Relaxed point defects in W4Li2HfMg9O24 (R3)

Each is one defect in a periodic cell, named by the atoms that it adds and removes. Nearby atoms may have rearranged, and its site needn't be the most stable one. Unless it was free, the lattice is the bulk crystal's, which may come from another functional.

One O vacancy (Hf3Li6Mg27O71W12), relaxed in r2SCAN+U:
119
Lattice="-7.7029 -4.4472 0 0 8.8945 0 2.5676 -1.4824 -18.4809" pbc="T T T"
O -0.999 1.679 -17.564
O -3.54 2.804 -17.557
O -0.607 4.482 -17.568
O -3.623 -2.823 -17.494
O -0.962 -1.689 -17.515
O 1.912 0.011 -17.514
O -3.297 0.104 -17.517
O 1.587 2.756 -17.502
O 1.572 6.13 -17.545
Li -2.534 4.483 -16.958
Li -5.188 -0.008 -16.809
Li 0.014 0.033 -16.718
Hf -2.647 1.417 -16.123
Hf -5.057 -2.965 -16.01
Hf -0.029 5.933 -16.021
O -1.787 3.121 -15.301
O -1.749 -3.181 -15.091
O -1.539 0.105 -15.131
O 0.828 1.248 -15.102
O 1.078 4.533 -15.109
O -4.423 -1.381 -14.993
O 0.647 -1.365 -15.046
O -4.298 1.312 -15.014
O -4.126 -4.361 -14.938
Li -2.499 -1.463 -14.54
Li 0.132 2.925 -14.482
Li -5.209 2.981 -14.322
W -2.47 4.186 -13.917
W -5.151 0.035 -13.756
W -0.052 0.043 -13.799
O -1.009 -1.277 -12.876
O -0.761 1.504 -12.899
O 1.592 3.151 -12.863
O -3.576 -0.122 -12.79
O 1.526 -0.088 -12.832
O -5.873 1.466 -12.841
O -3.518 3.14 -12.805
O -1.035 4.434 -12.805
Mg -5.38 -2.918 -11.956
Mg -2.605 1.52 -11.991
Mg -0.053 6.025 -12.032
Mg -5.159 3.015 -11.457
Mg -0.072 3.058 -11.458
Mg -2.547 -1.309 -11.343
O -4.455 -4.179 -10.556
O -4.382 -1.643 -10.554
O -1.849 0.276 -10.475
O -4.092 1.588 -10.472
O 0.997 1.618 -10.457
O -1.821 2.838 -10.476
O 0.674 4.683 -10.493
O -1.551 6.061 -10.508
O 0.753 7.276 -10.5
Mg -5.158 0.06 -9.781
Mg -2.602 4.533 -9.779
Mg -0.022 0.067 -9.734
W -5.157 -2.896 -9.198
W -2.593 1.577 -9.181
W -0.014 5.993 -9.216
O -6.081 -4.245 -8.299
O -3.53 -3.039 -8.3
O -5.824 -1.4 -8.302
O -0.697 -1.404 -8.29
O -3.53 0.209 -8.287
O -6.102 1.396 -8.282
O -0.967 1.404 -8.258
O -3.285 3.061 -8.273
O -0.979 4.668 -8.292
Mg -2.569 -1.414 -7.429
Mg -5.158 3.019 -7.416
Mg -0.019 3.038 -7.432
Mg -5.14 0.052 -6.796
Mg -0.018 0.052 -6.788
Mg -2.58 4.5 -6.793
O -4.072 -1.407 -5.907
O -1.8 -0.156 -5.904
O -4.422 1.703 -5.904
O 0.717 1.704 -5.913
O -6.64 3.05 -5.897
O -1.506 3.048 -5.9
O -4.372 4.294 -5.9
O 0.769 4.292 -5.909
O -1.85 6.151 -5.915
Mg -2.572 1.526 -5.155
Mg -0.006 5.974 -5.158
Mg -5.144 -2.919 -5.149
W -2.574 -1.445 -4.614
W -5.139 3.004 -4.603
W -0.005 3.005 -4.612
O -6.081 -1.596 -3.695
O -3.247 0.048 -3.702
O -6.078 1.665 -3.688
O -0.947 1.666 -3.69
O -3.504 2.863 -3.691
O -5.827 4.489 -3.677
O -0.685 4.493 -3.69
O -3.513 6.108 -3.698
O -0.945 7.296 -3.69
Mg -5.113 0.016 -2.814
Mg -0.01 0.028 -2.831
Mg -2.564 4.489 -2.832
Mg -5.147 -2.95 -2.185
Mg -2.572 1.515 -2.197
Mg 0.007 5.942 -2.192
O -6.946 -3.157 -1.296
O -4.409 -1.332 -1.345
O -6.623 0.065 -1.289
O -1.514 0.061 -1.296
O -4.348 1.328 -1.336
O -7.015 3.16 -1.305
O -1.827 3.153 -1.289
O -4.059 4.497 -1.301
O -1.777 5.725 -1.301
Mg -2.586 -1.484 -0.628
Mg -5.159 2.974 -0.633
Mg 0.04 2.991 -0.561
W -5.109 0.029 -0.029
W -0.033 0.022 -0.008
W -2.561 4.439 -0.012
